Relaxed structures: In0.1875Al0.0625Ga0.75N/AlN on Al0.3125Ga0.6875N(10−10)

Each layer is strained to the substrate's lattice, and an alloy is one quasirandom cell.

Bulk In0.1875Al0.0625Ga0.75N, strained in its (10-10) plane (1 Al, 12 Ga, 3 In and 16 N atoms), relaxed in r2SCAN+rVV10:
32
Lattice="10.23 0 0 0 6.314 0 0 -3.157 5.742" pbc="T T T"
N 0.593 1.677 0.824
Ga 3.852 1.583 0.924
N 5.784 1.581 0.905
N 0.787 4.654 0.872
In 8.927 4.722 0.947
Ga 8.893 1.592 0.95
Ga 3.822 4.718 0.968
N 5.754 4.726 1.053
In 1.278 0.044 1.95
N 3.37 0.011 1.939
Ga 6.34 0.011 1.944
Ga 1.291 3.138 1.899
N 3.218 3.129 1.929
Ga 6.341 3.139 1.948
N 8.286 0.095 2.011
N 8.263 3.061 2.019
N 5.674 3.269 3.744
N 5.723 -0.107 3.761
Ga 3.818 -0.036 3.834
Ga 8.943 -0.011 3.833
N 0.713 3.199 3.804
Ga 3.766 3.183 3.813
Ga 8.989 3.169 3.804
N 0.643 -0.037 3.943
N 8.417 1.594 4.681
Al 1.247 -1.573 4.802
N 3.13 -1.581 4.825
Ga 6.381 -1.588 4.773
N 8.318 -1.592 4.805
Ga 1.303 1.575 4.779
N 3.257 1.572 4.802
In 6.328 1.594 4.786

A superlattice of the two layers (34 Al, 24 Ga, 6 In and 64 N atoms), relaxed in r2SCAN:
128
Lattice="10.23 0 0 0 6.314 0 0 0 22.0947" pbc="T T T"
N 5.81 1.588 0.931
N 0.608 1.69 0.881
N 0.774 4.637 0.855
N 5.836 4.73 0.889
In 8.905 4.721 0.921
Ga 3.872 1.588 0.971
Ga 8.903 1.6 0.988
Ga 3.873 4.72 0.96
In 1.291 0.019 1.946
Ga 1.304 3.156 1.926
N 3.242 3.151 1.947
Ga 6.358 3.167 1.923
Ga 6.362 6.309 1.913
N 8.309 0.086 2.026
N 8.278 3.077 2.044
N 3.393 6.311 1.95
N 5.694 3.286 3.725
N 5.744 6.199 3.738
N 0.732 3.206 3.828
Ga 3.784 3.192 3.824
Ga 9.006 3.177 3.825
Ga 3.836 6.277 3.84
Ga 8.966 6.305 3.848
N 0.668 6.277 3.95
N 8.44 1.596 4.707
Ga 1.32 1.578 4.79
N 3.279 1.575 4.806
In 6.347 1.597 4.759
Al 1.269 4.745 4.818
N 3.151 4.738 4.835
Ga 6.401 4.732 4.77
N 8.338 4.728 4.827
N 0.802 1.502 6.629
N 5.806 4.738 6.643
N 0.617 4.83 6.582
Ga 3.846 1.565 6.711
In 8.938 1.565 6.725
Ga 3.874 4.74 6.668
Ga 8.918 4.75 6.711
N 5.786 1.572 6.784
Ga 1.315 6.296 7.645
In 1.293 3.2 7.719
N 3.389 3.171 7.68
Ga 6.366 3.173 7.686
N 3.244 6.289 7.666
Ga 6.362 6.294 7.686
N 8.313 3.265 7.793
N 8.283 6.204 7.796
N 0.724 0.036 9.54
Ga 3.782 0.013 9.546
N 5.7 0.088 9.485
N 5.748 3.069 9.505
Ga 3.832 3.134 9.571
Ga 8.959 3.161 9.624
Ga 9 6.306 9.584
N 0.662 3.117 9.723
Al 1.274 1.559 10.54
N 3.161 1.575 10.541
Ga 6.388 1.566 10.496
N 8.339 1.562 10.543
N 3.245 4.731 10.546
Ga 1.277 4.749 10.556
In 6.394 4.75 10.551
N 8.503 4.75 10.596
N 0.631 1.56 12.335
Al 3.807 1.573 12.327
Al 8.935 1.57 12.338
N 5.731 1.574 12.365
N 0.653 4.741 12.414
Al 3.789 4.733 12.372
Al 8.977 4.737 12.387
N 5.68 4.733 12.538
Al 1.264 0.01 13.243
N 3.179 0.009 13.22
N 8.297 0.001 13.219
Al 1.261 3.137 13.227
N 3.177 3.14 13.216
N 8.302 3.15 13.21
Al 6.365 0.01 13.273
Al 6.367 3.14 13.267
N 0.624 0.003 15.024
Al 3.811 0.002 15.014
Al 8.924 0.001 15.009
N 0.626 3.15 15.016
Al 3.81 3.15 15.012
Al 8.924 3.152 15.006
N 5.74 0.011 15.054
N 5.74 3.142 15.05
Al 1.254 1.576 15.891
N 3.18 1.576 15.885
Al 6.368 1.577 15.915
N 8.298 1.577 15.868
Al 1.252 4.734 15.884
N 3.185 4.733 15.879
Al 6.364 4.733 15.901
N 8.298 4.733 15.87
Al 8.928 1.578 17.647
N 0.627 1.575 17.676
Al 3.807 1.576 17.675
N 5.735 1.577 17.695
N 0.626 4.738 17.674
Al 3.809 4.736 17.677
N 5.741 4.736 17.694
Al 8.922 4.735 17.662
N 8.299 0.013 18.513
N 8.295 3.143 18.507
Al 1.254 3.156 18.534
N 3.183 3.155 18.545
Al 1.25 0.001 18.553
N 3.18 0 18.55
Al 6.365 0.005 18.558
Al 6.364 3.151 18.554
Al 3.812 0.01 20.343
N 5.729 0.017 20.348
Al 8.928 0.014 20.296
Al 3.815 3.147 20.337
N 5.729 3.142 20.343
Al 8.929 3.145 20.286
N 0.625 3.159 20.311
N 0.629 0.001 20.354
N 8.236 4.735 21.016
Al 1.244 1.602 21.214
N 3.169 1.581 21.219
Al 6.375 1.582 21.225
N 8.292 1.582 21.196
Al 1.296 4.717 21.182
N 3.21 4.733 21.192
Al 6.348 4.735 21.172
